Relaxed structures from a DFT study of PCl3 adsorbed on Si(111), with one H on each top Si atom

They can include metastable forms and reference structures, such as a clean host or a free molecule. Learned potentials proposed many of the starting structures, and made any amorphous part.

A slab (Cl3H18PSi54), relaxed in r2SCAN+rVV10 with the first 27 atoms held:
76
Lattice="11.531 0 0 -5.7655 9.9862 0 0 0 31" pbc="T T F"
H 1.922 1.11 5
H 5.766 1.11 5
H 9.609 1.11 5
H 0 4.438 5
H 3.844 4.438 5
H 7.687 4.438 5
H -1.922 7.767 5
H 1.922 7.767 5
H 5.766 7.767 5
Si 1.922 1.11 6.496
Si 5.766 1.11 6.496
Si 9.609 1.11 6.496
Si 0 4.438 6.496
Si 3.844 4.438 6.496
Si 7.687 4.438 6.496
Si -1.922 7.767 6.496
Si 1.922 7.767 6.496
Si 5.766 7.767 6.496
Si 0 0 7.28
Si 3.844 0 7.28
Si 7.687 0 7.28
Si -1.922 3.329 7.28
Si 1.922 3.329 7.28
Si 5.766 3.329 7.28
Si -3.844 6.657 7.28
Si 0 6.657 7.28
Si 3.844 6.657 7.28
Si 0 -0.001 9.628
Si 3.844 0 9.629
Si 7.687 0 9.629
Si -1.921 3.329 9.63
Si 1.922 3.329 9.63
Si 5.766 3.329 9.629
Si -3.844 6.658 9.628
Si 0 6.657 9.629
Si 3.845 6.657 9.628
Si 0.001 2.217 10.415
Si 3.844 2.219 10.417
Si 7.688 2.219 10.417
Si -1.923 5.549 10.415
Si 1.925 5.548 10.415
Si 5.766 5.548 10.416
Si -3.843 8.876 10.416
Si 0.001 8.876 10.417
Si 3.844 8.876 10.416
Si 0.001 2.217 12.766
Si 3.845 2.219 12.768
Si 7.688 2.219 12.769
Si -1.923 5.549 12.765
Si 1.925 5.548 12.766
Si 5.767 5.547 12.768
Si -3.843 8.877 12.768
Si 0.001 8.876 12.769
Si 3.844 8.876 12.767
Si 1.923 1.109 13.531
Si 5.767 1.109 13.531
Si 9.61 1.108 13.53
Si 0.001 4.438 13.512
Si 3.846 4.438 13.53
Si 7.689 4.438 13.531
Si -1.921 7.767 13.53
Si 1.923 7.766 13.531
Si 5.767 7.766 13.529
H 1.925 1.108 15.027
H 5.767 1.109 15.027
H 9.607 1.104 15.026
H 0.001 4.439 15.001
H 3.85 4.437 15.026
H 7.688 4.437 15.027
H -1.922 7.771 15.026
H 1.924 7.768 15.027
H 5.767 7.766 15.025
Cl -0.137 2.618 17.374
Cl 1.644 5.242 17.379
Cl -1.517 5.473 17.383
P -0.003 4.442 18.318
